Relaxed structures from a DFT study of these cases:
- interstitial Ni in Ni5Al3 (Cmmm)
- Ni vacancy in Ni5Al3 (Cmmm)
- Al vacancy in Ni5Al3 (Cmmm)
- Ni on Al's site in Ni5Al3 (Cmmm)
- interstitial Al in Ni5Al3 (Cmmm)
- Al on Ni's site in Ni5Al3 (Cmmm)

They can include metastable forms and reference structures, such as a clean host or a free molecule. Learned potentials proposed many of the starting structures, and made any amorphous part.

A periodic cell (Al73Ni119), relaxed in r2SCAN:
192
Lattice="0 -7.413 -11.1975 0 -7.413 11.1975 -13.1223 -7.413 0" pbc="T T T"
Ni -0.032 -7.413 -11.133
Al -11.461 -14.826 -9.331
Al -9.754 -12.702 -9.331
Ni -7.993 -11.083 -9.331
Ni -5.097 -11.114 -9.331
Al -3.279 -9.489 -9.331
Ni -1.847 -7.413 -9.331
Ni -11.458 -12.996 -7.53
Ni -8.177 -12.95 -7.45
Ni -9.842 -11.115 -7.458
Al -6.548 -11.106 -7.456
Ni -3.288 -11.131 -7.461
Ni -4.911 -9.263 -7.461
Al -3.28 -7.413 -7.455
Ni -0.032 -7.413 -7.529
Al -9.732 -14.826 -7.418
Ni -1.667 -9.28 -7.441
Al -13.11 -16.461 -5.625
Ni -11.302 -14.826 -5.634
Ni -8.344 -14.826 -5.557
Al -13.11 -13.191 -5.625
Al -6.554 -13.18 -5.59
Al -9.847 -12.754 -5.604
Al -3.276 -12.762 -5.594
Ni -11.659 -11.114 -5.597
Ni -8.03 -11.114 -5.595
Ni -5.088 -11.119 -5.592
Ni -1.465 -11.124 -5.596
Al -9.846 -9.478 -5.593
Al -3.283 -9.482 -5.588
Al -6.56 -9.052 -5.596
Ni -4.748 -7.413 -5.595
Ni -1.811 -7.413 -5.592
Ni -11.486 -16.677 -3.747
Ni -8.203 -16.678 -3.732
Ni -13.117 -14.826 -3.746
Al -9.858 -14.826 -3.739
Ni -6.553 -14.826 -3.727
Ni -11.486 -12.975 -3.747
Ni -8.203 -12.974 -3.732
Ni -4.918 -12.971 -3.733
Ni -1.632 -12.976 -3.726
Ni -9.846 -11.12 -3.732
Al -6.563 -11.12 -3.732
Ni -3.273 -11.12 -3.732
Al 0.001 -11.12 -3.732
Ni -11.486 -9.264 -3.718
Ni -8.203 -9.265 -3.733
Ni -4.918 -9.268 -3.732
Ni -1.632 -9.263 -3.739
Ni -6.553 -7.413 -3.738
Al -3.28 -7.413 -3.731
Ni -4.918 -5.558 -3.732
Ni -1.632 -5.563 -3.739
Al 0.001 -3.707 -3.732
Ni -11.659 -18.527 -1.868
Al -9.846 -16.891 -1.872
Al -6.56 -16.465 -1.869
Ni -11.312 -14.826 -1.869
Ni -8.375 -14.826 -1.874
Ni -4.748 -14.826 -1.87
Al -6.56 -13.187 -1.869
Al -9.846 -12.761 -1.872
Al -3.283 -12.757 -1.877
Ni -11.659 -11.125 -1.868
Ni -8.03 -11.125 -1.87
Ni -5.088 -11.12 -1.873
Ni -1.465 -11.115 -1.869
Al -9.847 -9.485 -1.861
Al -3.276 -9.477 -1.871
Al -6.554 -9.06 -1.875
Al 0.001 -9.05 -1.871
Ni -8.344 -7.413 -1.908
Ni -4.751 -7.413 -1.869
Ni -1.809 -7.413 -1.868
Al -6.554 -5.767 -1.875
Al 0.001 -5.776 -1.871
Al -3.276 -5.349 -1.871
Ni -1.465 -3.711 -1.869
Al -13.11 -20.604 -1.84
Al -13.11 -9.048 -1.84
Al -13.121 -18.521 -0.003
Ni -9.842 -18.528 -0.007
Ni -11.48 -16.676 -0.002
Ni -8.202 -16.675 -0.005
Ni -4.911 -16.676 -0.004
Al -9.84 -14.826 -0.004
Ni -6.557 -14.826 -0.005
Al -3.28 -14.826 -0.01
Ni -11.48 -12.976 -0.002
Ni -8.202 -12.977 -0.005
Ni -4.911 -12.976 -0.004
Ni -1.667 -12.959 -0.024
Al -13.121 -11.131 -0.003
Ni -9.842 -11.124 -0.007
Al -6.548 -11.133 -0.009
Ni -3.288 -11.108 -0.004
Ni -8.177 -9.289 -0.015
Ni -4.929 -9.264 -0.005
Ni -1.645 -9.257 0
Al -9.732 -7.413 -0.047
Ni -6.565 -7.413 -0.004
Al -3.287 -7.413 -0.003
Ni 0.001 -7.413 -0.002
Ni -4.929 -5.563 -0.005
Ni -1.645 -5.569 0
Ni -8.177 -5.537 -0.015
Ni -3.288 -3.718 -0.004
Ni -1.667 -1.867 -0.024
Ni -11.458 -20.409 0.065
Ni -11.458 -9.243 0.065
Ni -11.65 -18.535 1.866
Al -9.84 -16.894 1.866
Al -13.115 -16.457 1.866
Al -6.55 -16.449 1.866
Ni -11.302 -14.826 1.866
Ni -8.376 -14.826 1.866
Ni -4.733 -14.826 1.866
Al -13.115 -13.195 1.866
Al -6.55 -13.203 1.866
Al -0.154 -13.063 1.866
Al -9.84 -12.758 1.866
Al -3.279 -12.75 1.866
Ni -7.993 -11.156 1.866
Ni -11.65 -11.117 1.866
Ni -5.097 -11.125 1.866
Ni -1.495 -11.066 1.866
Al -9.754 -9.537 1.866
Al -3.306 -9.465 1.866
Al -6.562 -9.063 1.866
Ni -8.366 -7.413 1.866
Ni -4.762 -7.413 1.866
Ni -1.816 -7.413 1.866
Al -6.562 -5.763 1.866
Al -3.306 -5.361 1.866
Ni -1.495 -3.76 1.866
Al -0.154 -1.763 1.866
Al -13.121 -18.521 3.735
Ni -11.48 -16.676 3.734
Ni -8.202 -16.675 3.737
Al -9.84 -14.826 3.737
Ni -6.557 -14.826 3.738
Ni -11.48 -12.976 3.734
Ni -8.202 -12.977 3.737
Ni -4.911 -12.976 3.737
Al -13.121 -11.131 3.735
Ni -9.842 -11.124 3.739
Al -6.548 -11.133 3.741
Ni -3.288 -11.108 3.737
Ni -8.177 -9.289 3.747
Ni -4.929 -9.264 3.738
Ni -1.645 -9.257 3.733
Ni -11.458 -9.243 3.668
Ni -6.565 -7.413 3.736
Al -3.287 -7.413 3.736
Ni 0.001 -7.413 3.734
Ni -4.929 -5.563 3.738
Ni -1.645 -5.569 3.733
Ni -1.667 -12.959 3.756
Ni -11.312 -14.826 5.602
Ni -8.375 -14.826 5.607
Al -6.56 -13.187 5.602
Al -9.846 -12.761 5.605
Al -3.283 -12.757 5.609
Ni -11.659 -11.125 5.6
Ni -8.03 -11.125 5.603
Ni -5.088 -11.12 5.605
Ni -1.465 -11.115 5.601
Al -9.847 -9.485 5.594
Al -3.276 -9.477 5.604
Al -6.554 -9.06 5.607
Al 0.001 -9.05 5.603
Ni -4.751 -7.413 5.602
Ni -1.809 -7.413 5.6
Al 0.001 -5.776 5.603
Ni -13.117 -14.826 7.478
Al -9.858 -14.826 7.472
Ni -11.486 -12.975 7.479
Ni -8.203 -12.974 7.464
Ni -9.846 -11.12 7.465
Al -6.563 -11.12 7.465
Ni -3.273 -11.12 7.465
Ni -4.918 -9.268 7.465
Ni -1.632 -9.263 7.472
Al -3.28 -7.413 7.463
Al -9.847 -12.754 9.336
Ni -8.03 -11.114 9.327
Ni -5.088 -11.119 9.325
Al -3.283 -9.482 9.321
Ni -1.811 -7.413 9.324
Ni -11.302 -14.826 9.367
Al -6.548 -11.106 11.189

A periodic cell (Al71Ni121), relaxed in r2SCAN:
192
Lattice="0 -7.413 -11.1975 0 -7.413 11.1975 -13.1223 -7.413 0" pbc="T T T"
Al -9.842 -12.839 -9.407
Ni -11.371 -14.826 -9.348
Ni -8.045 -11.132 -9.331
Ni -5.089 -11.119 -9.33
Al -3.285 -9.479 -9.329
Ni -1.825 -7.413 -9.327
Al -9.842 -14.826 -7.501
Ni -11.473 -12.977 -7.477
Ni -8.211 -12.977 -7.477
Ni -9.842 -11.135 -7.483
Al -6.568 -11.122 -7.467
Ni -3.281 -11.12 -7.462
Ni -4.927 -9.268 -7.464
Ni -1.643 -9.267 -7.463
Al -3.288 -7.413 -7.461
Ni -0.004 -7.413 -7.468
Al -13.113 -16.464 -5.603
Ni -11.297 -14.826 -5.612
Ni -8.386 -14.826 -5.612
Al -13.113 -13.188 -5.603
Al -6.57 -13.188 -5.603
Al -9.842 -12.753 -5.6
Al -3.281 -12.758 -5.599
Ni -11.652 -11.12 -5.599
Ni -8.032 -11.12 -5.599
Ni -5.098 -11.12 -5.599
Ni -1.463 -11.12 -5.599
Al -9.842 -9.486 -5.598
Al -3.281 -9.482 -5.599
Al -6.57 -9.051 -5.595
Ni -4.753 -7.413 -5.596
Ni -1.808 -7.413 -5.602
Al -13.116 -18.535 -3.73
Ni -11.476 -16.683 -3.733
Ni -8.207 -16.683 -3.733
Ni -13.114 -14.826 -3.734
Al -9.842 -14.826 -3.735
Ni -6.569 -14.826 -3.734
Ni -11.476 -12.969 -3.733
Ni -8.207 -12.969 -3.733
Ni -4.927 -12.971 -3.734
Ni -1.643 -12.973 -3.735
Al -13.116 -11.117 -3.73
Ni -9.842 -11.104 -3.714
Al -6.568 -11.117 -3.73
Ni -3.281 -11.12 -3.735
Ni -11.473 -9.262 -3.721
Ni -8.211 -9.262 -3.721
Ni -4.918 -9.267 -3.735
Ni -1.634 -9.268 -3.734
Ni -6.557 -7.413 -3.73
Al -3.273 -7.413 -3.736
Ni -4.918 -5.56 -3.735
Ni -1.634 -5.558 -3.734
Ni -11.638 -18.545 -1.867
Al -9.842 -16.894 -1.864
Al -13.114 -16.471 -1.866
Al -6.569 -16.471 -1.866
Ni -11.308 -14.826 -1.866
Ni -8.376 -14.826 -1.866
Ni -4.759 -14.826 -1.869
Al -13.114 -13.181 -1.866
Al -6.569 -13.181 -1.866
Al -0.016 -13.182 -1.866
Al -9.842 -12.758 -1.864
Al -3.285 -12.76 -1.868
Ni -11.638 -11.107 -1.867
Ni -8.045 -11.107 -1.867
Ni -5.089 -11.121 -1.867
Ni -1.472 -11.119 -1.867
Al -3.276 -9.479 -1.868
Al -6.546 -9.057 -1.866
Ni -4.736 -7.413 -1.871
Ni -1.803 -7.413 -1.869
Al -6.546 -5.769 -1.866
Al -3.276 -5.347 -1.868
Ni -1.472 -3.707 -1.867
Al -0.016 -1.644 -1.866
Al -9.842 -9.4 -1.79
Ni -8.313 -7.413 -1.849
Ni -11.521 -20.407 0
Ni -9.842 -18.552 0
Al -13.114 -18.541 0
Ni -11.477 -16.686 0
Ni -8.207 -16.686 0
Ni -4.93 -16.683 0
Ni -13.116 -14.826 0
Al -9.842 -14.826 0
Ni -6.568 -14.826 0
Al -3.29 -14.826 0
Ni -0.045 -14.826 0
Ni -11.477 -12.966 0
Ni -8.207 -12.966 0
Ni -4.93 -12.969 0
Ni -1.654 -12.969 0
Al -13.114 -11.111 0
Ni -9.842 -11.1 0
Al -6.569 -11.111 0
Ni -3.281 -11.12 0
Ni -4.907 -9.27 0
Ni -1.631 -9.27 0
Ni -11.521 -9.245 0
Ni -8.162 -9.245 0
Ni -9.842 -7.413 0
Ni -6.516 -7.413 0
Al -3.271 -7.413 0
Ni -8.162 -5.581 0
Ni -4.907 -5.556 0
Ni -1.631 -5.556 0
Al -6.569 -3.715 0
Ni -3.281 -3.707 0
Ni -1.654 -1.857 0
Al -9.842 -9.4 1.79
Ni -8.313 -7.413 1.849
Ni -11.638 -18.545 1.867
Al -9.842 -16.894 1.864
Al -13.114 -16.471 1.866
Al -6.569 -16.471 1.866
Ni -11.308 -14.826 1.866
Ni -8.376 -14.826 1.866
Ni -4.759 -14.826 1.869
Al -13.114 -13.181 1.866
Al -6.569 -13.181 1.866
Al -0.016 -13.182 1.866
Al -9.842 -12.758 1.864
Al -3.285 -12.76 1.868
Ni -11.638 -11.107 1.867
Ni -8.045 -11.107 1.867
Ni -5.089 -11.121 1.867
Ni -1.472 -11.119 1.867
Al -3.276 -9.479 1.868
Al -6.546 -9.057 1.866
Ni -4.736 -7.413 1.871
Ni -1.803 -7.413 1.869
Al -6.546 -5.769 1.866
Al -3.276 -5.347 1.868
Ni -1.472 -3.707 1.867
Al -0.016 -1.644 1.866
Al -13.116 -18.535 3.73
Ni -11.476 -16.683 3.733
Ni -8.207 -16.683 3.733
Ni -13.114 -14.826 3.734
Al -9.842 -14.826 3.735
Ni -6.569 -14.826 3.734
Ni -11.476 -12.969 3.733
Ni -8.207 -12.969 3.733
Ni -4.927 -12.971 3.734
Ni -1.643 -12.973 3.735
Al -13.116 -11.117 3.73
Ni -9.842 -11.104 3.714
Al -6.568 -11.117 3.73
Ni -3.281 -11.12 3.735
Ni -11.473 -9.262 3.721
Ni -8.211 -9.262 3.721
Ni -4.918 -9.267 3.735
Ni -1.634 -9.268 3.734
Ni -6.557 -7.413 3.73
Al -3.273 -7.413 3.736
Ni -4.918 -5.56 3.735
Ni -1.634 -5.558 3.734
Al -13.113 -16.464 5.603
Ni -11.297 -14.826 5.612
Ni -8.386 -14.826 5.612
Al -13.113 -13.188 5.603
Al -6.57 -13.188 5.603
Al -9.842 -12.753 5.6
Al -3.281 -12.758 5.599
Ni -11.652 -11.12 5.599
Ni -8.032 -11.12 5.599
Ni -5.098 -11.12 5.599
Ni -1.463 -11.12 5.599
Al -9.842 -9.486 5.598
Al -3.281 -9.482 5.599
Al -6.57 -9.051 5.595
Ni -4.753 -7.413 5.596
Ni -1.808 -7.413 5.602
Al -9.842 -14.826 7.501
Ni -11.473 -12.977 7.477
Ni -8.211 -12.977 7.477
Ni -9.842 -11.135 7.483
Al -6.568 -11.122 7.467
Ni -3.281 -11.12 7.462
Ni -4.927 -9.268 7.464
Ni -1.643 -9.267 7.463
Al -3.288 -7.413 7.461
Ni -0.004 -7.413 7.468
Ni -11.371 -14.826 9.348
Ni -8.045 -11.132 9.331
Ni -5.089 -11.119 9.33
Al -3.285 -9.479 9.329
Ni -1.825 -7.413 9.327
Al -9.842 -12.839 9.407

A periodic cell (Al71Ni121), relaxed in r2SCAN:
192
Lattice="0 -7.413 -11.1975 0 -7.413 11.1975 -13.1223 -7.413 0" pbc="T T T"
Ni -11.382 -14.803 -9.331
Al -9.842 -12.77 -9.331
Ni -8.033 -11.12 -9.331
Ni -5.093 -11.117 -9.331
Al -3.287 -9.474 -9.331
Ni -1.813 -7.414 -9.331
Al -9.842 -14.894 -7.532
Ni -11.472 -12.98 -7.469
Ni -8.211 -12.98 -7.469
Ni -9.842 -11.119 -7.467
Al -6.565 -11.123 -7.463
Ni -3.28 -11.117 -7.463
Ni -4.925 -9.266 -7.464
Ni -1.64 -9.267 -7.466
Al -3.283 -7.414 -7.464
Ni -0.011 -7.41 -7.464
Al -13.113 -16.464 -5.606
Ni -11.293 -14.829 -5.618
Ni -8.391 -14.829 -5.618
Al -13.116 -13.192 -5.601
Al -6.568 -13.192 -5.601
Al -9.842 -12.77 -5.611
Al -3.278 -12.758 -5.597
Ni -11.65 -11.123 -5.599
Ni -8.033 -11.123 -5.599
Ni -5.095 -11.121 -5.597
Ni -1.465 -11.119 -5.602
Al -9.842 -9.48 -5.599
Al -3.283 -9.481 -5.597
Al -6.565 -9.051 -5.598
Ni -4.751 -7.412 -5.598
Ni -1.814 -7.415 -5.597
Al -13.12 -18.534 -3.733
Ni -11.479 -16.68 -3.734
Ni -8.204 -16.68 -3.734
Ni -13.117 -14.826 -3.735
Al -9.842 -14.826 -3.738
Ni -6.566 -14.826 -3.735
Ni -11.476 -12.974 -3.735
Ni -8.207 -12.974 -3.735
Ni -4.923 -12.973 -3.733
Ni -1.638 -12.973 -3.732
Al -13.12 -11.121 -3.732
Ni -9.842 -11.121 -3.735
Al -6.564 -11.121 -3.732
Ni -3.281 -11.12 -3.732
Ni -11.479 -9.267 -3.731
Ni -8.204 -9.267 -3.731
Ni -4.926 -9.267 -3.729
Ni -1.635 -9.267 -3.736
Ni -6.566 -7.413 -3.73
Al -3.281 -7.414 -3.732
Ni -4.923 -5.56 -3.732
Ni -1.638 -5.56 -3.733
Al -13.116 -20.605 -1.864
Ni -11.65 -18.536 -1.866
Al -9.842 -16.893 -1.866
Al -13.119 -16.464 -1.867
Al -6.565 -16.464 -1.867
Ni -11.305 -14.826 -1.869
Ni -8.378 -14.826 -1.869
Ni -4.751 -14.825 -1.867
Al -13.117 -13.186 -1.865
Al -6.566 -13.186 -1.865
Al -3.283 -12.758 -1.868
Al -9.842 -12.747 -1.859
Ni -11.656 -11.12 -1.867
Ni -8.028 -11.12 -1.867
Ni -5.096 -11.119 -1.863
Ni -1.466 -11.121 -1.868
Al -9.842 -9.483 -1.859
Al -3.278 -9.481 -1.868
Al -13.113 -9.051 -1.859
Al -6.571 -9.051 -1.859
Ni -4.747 -7.415 -1.868
Ni -1.81 -7.412 -1.867
Al -6.568 -5.779 -1.864
Al -3.278 -5.345 -1.868
Ni -1.465 -3.706 -1.863
Ni -8.391 -7.416 -1.847
Ni -11.472 -20.393 0.004
Al -13.119 -18.536 -0.002
Ni -9.842 -18.532 0.002
Ni -11.483 -16.68 0
Ni -8.201 -16.68 0
Ni -4.925 -16.679 -0.001
Ni -13.119 -14.823 0.001
Al -9.842 -14.827 -0.001
Ni -6.564 -14.823 0.001
Al -3.283 -14.827 -0.001
Ni -0.011 -14.823 -0.001
Ni -11.473 -12.968 0.002
Ni -8.21 -12.968 0.002
Ni -4.922 -12.971 0.004
Ni -1.647 -12.971 -0.004
Al -13.118 -11.123 0.009
Ni -9.842 -11.092 0.018
Al -6.566 -11.123 0.009
Ni -3.281 -11.117 -0.002
Ni -11.498 -9.28 0.014
Ni -8.186 -9.28 0.014
Ni -4.921 -9.267 0.001
Ni -1.636 -9.266 -0.001
Ni -6.551 -7.41 -0.001
Al -3.278 -7.414 -0.001
Ni -8.211 -5.567 0.004
Ni -4.914 -5.558 -0.004
Ni -1.639 -5.558 0.004
Al -6.565 -3.71 -0.002
Ni -3.28 -3.704 -0.002
Ni -1.64 -1.854 0.001
Al -9.842 -7.481 0.067
Ni -11.651 -18.533 1.866
Al -9.842 -16.892 1.866
Al -13.121 -16.466 1.866
Al -6.563 -16.466 1.866
Ni -11.31 -14.827 1.866
Ni -8.373 -14.827 1.866
Ni -4.758 -14.819 1.866
Al -13.105 -13.169 1.866
Al -6.579 -13.169 1.866
Al -0.015 -13.172 1.866
Al -9.842 -12.761 1.866
Al -3.277 -12.761 1.866
Ni -11.602 -11.078 1.866
Ni -8.081 -11.078 1.866
Ni -5.078 -11.119 1.866
Ni -1.468 -11.117 1.866
Al -3.274 -9.474 1.866
Ni -9.842 -9.345 1.866
Al -6.555 -9.062 1.866
Ni -8.301 -7.39 1.866
Ni -4.748 -7.414 1.866
Ni -1.803 -7.406 1.866
Al -6.546 -5.759 1.866
Al -3.284 -5.348 1.866
Ni -1.483 -3.706 1.866
Al -0.006 -1.649 1.866
Al -13.119 -18.536 3.734
Ni -11.483 -16.68 3.733
Ni -8.201 -16.68 3.733
Ni -13.119 -14.823 3.731
Al -9.842 -14.827 3.733
Ni -6.564 -14.823 3.731
Ni -11.473 -12.968 3.731
Ni -8.21 -12.968 3.731
Ni -4.922 -12.971 3.729
Ni -1.647 -12.971 3.737
Al -13.118 -11.123 3.723
Ni -9.842 -11.092 3.715
Al -6.566 -11.123 3.723
Ni -3.281 -11.117 3.734
Ni -11.498 -9.28 3.718
Ni -8.186 -9.28 3.718
Ni -4.921 -9.267 3.732
Ni -1.636 -9.266 3.733
Ni -6.551 -7.41 3.734
Al -3.278 -7.414 3.733
Ni -4.914 -5.558 3.737
Ni -1.639 -5.558 3.729
Al -13.119 -16.464 5.6
Ni -11.305 -14.826 5.602
Ni -8.378 -14.826 5.602
Al -13.117 -13.186 5.598
Al -6.566 -13.186 5.598
Al -3.283 -12.758 5.601
Al -9.842 -12.747 5.591
Ni -11.656 -11.12 5.599
Ni -8.028 -11.12 5.599
Ni -5.096 -11.119 5.596
Ni -1.466 -11.121 5.6
Al -9.842 -9.483 5.591
Al -3.278 -9.481 5.6
Al -6.571 -9.051 5.591
Ni -4.747 -7.415 5.6
Ni -1.81 -7.412 5.599
Ni -13.117 -14.826 7.468
Al -9.842 -14.826 7.47
Ni -11.476 -12.974 7.468
Ni -8.207 -12.974 7.468
Ni -9.842 -11.121 7.468
Al -6.564 -11.121 7.464
Ni -3.281 -11.12 7.465
Ni -4.926 -9.267 7.462
Ni -1.635 -9.267 7.468
Al -3.281 -7.414 7.465
Al -9.842 -12.77 9.343
Ni -8.033 -11.123 9.332
Ni -5.095 -11.121 9.33
Al -3.283 -9.481 9.33
Ni -1.814 -7.415 9.329
Ni -11.293 -14.829 9.35
